Relaxed structures: Hg3AsI3

In Hg3AsI3, every As atom was replaced by P, Sb or Bi. Each began in the structure of Hg3AsI3, and the atoms and the lattice relaxed within its symmetry.

Hg3AsI3 (Pm), relaxed in PBEsol (VASP):
{"group": "Pm", "cell": {"a": 7.4, "b": 4.632, "c": 7.477, "beta": 95.06}, "sites": [["As", "1a", 0.8273, 0, 0.6998], ["Hg", "1a", 0.0324, 0, 0.9868], ["Hg", "1a", 0.5164, 0, 0.8182], ["Hg", "1b", 0.8833, 0.5, 0.5671], ["I", "1a", 0.3752, 0, 0.1558], ["I", "1b", 0.3085, 0.5, 0.6433], ["I", "1b", 0.8525, 0.5, 0.1808]]}

Hg3PI3 (Pm), relaxed in PBEsol (VASP):
{"group": "Pm", "cell": {"a": 7.353, "b": 4.485, "c": 7.482, "beta": 92.31}, "sites": [["Hg", "1a", 0.0195, 0, 0.9874], ["Hg", "1a", 0.5237, 0, 0.8058], ["Hg", "1b", 0.8896, 0.5, 0.5863], ["I", "1a", 0.3628, 0, 0.1404], ["I", "1b", 0.3209, 0.5, 0.6246], ["I", "1b", 0.8418, 0.5, 0.1974], ["P", "1a", 0.8373, 0, 0.7101]]}

Hg3SbI3 (Pm), relaxed in PBEsol (VASP):
{"group": "Pm", "cell": {"a": 7.373, "b": 4.899, "c": 7.468, "beta": 101.9}, "sites": [["Hg", "1a", 0.8365, 0, 0.5088], ["Hg", "1a", 0.9847, 0, 0.0587], ["Hg", "1b", 0.5326, 0.5, 0.8568], ["I", "1a", 0.1893, 0, 0.4111], ["I", "1b", 0.1515, 0.5, 0.8775], ["I", "1b", 0.6835, 0.5, 0.2828], ["Sb", "1a", 0.6737, 0, 0.7999]]}

Hg3BiI3 (Pm), unstable to distortion according to a learned potential, relaxed in PBEsol (VASP):
{"group": "Pm", "cell": {"a": 7.433, "b": 5.038, "c": 7.485, "beta": 103.68}, "sites": [["Bi", "1a", 0.6594, 0, 0.7851], ["Hg", "1a", 0.8492, 0, 0.5067], ["Hg", "1a", 0.9818, 0, 0.0603], ["Hg", "1b", 0.5188, 0.5, 0.8644], ["I", "1a", 0.2004, 0, 0.418], ["I", "1b", 0.1424, 0.5, 0.8818], ["I", "1b", 0.6999, 0.5, 0.2793]]}

Hg3PI3 (Pm), held on the lattice of Hg3AsI3, relaxed in r2SCAN (VASP):
{"group": "Pm", "cell": {"a": 7.514, "b": 4.69, "c": 7.516, "beta": 96.19}, "sites": [["Hg", "1a", 0.8213, 0, 0.532], ["Hg", "1a", 0.9678, 0, 0.0349], ["Hg", "1b", 0.5824, 0.5, 0.8596], ["I", "1a", 0.1465, 0, 0.3722], ["I", "1b", 0.1868, 0.5, 0.8622], ["I", "1b", 0.6474, 0.5, 0.3123], ["P", "1a", 0.6997, 0, 0.8224]]}

Hg3PI3 (Pm), held on the lattice of Hg3AsI3, relaxed in PBEsol (VASP):
{"group": "Pm", "cell": {"a": 7.4, "b": 4.631, "c": 7.479, "beta": 94.98}, "sites": [["Hg", "1a", 0.0211, 0, 0.9854], ["Hg", "1a", 0.5227, 0, 0.8058], ["Hg", "1b", 0.8801, 0.5, 0.59], ["I", "1a", 0.371, 0, 0.1386], ["I", "1b", 0.3132, 0.5, 0.6343], ["I", "1b", 0.8588, 0.5, 0.1933], ["P", "1a", 0.8288, 0, 0.7045]]}
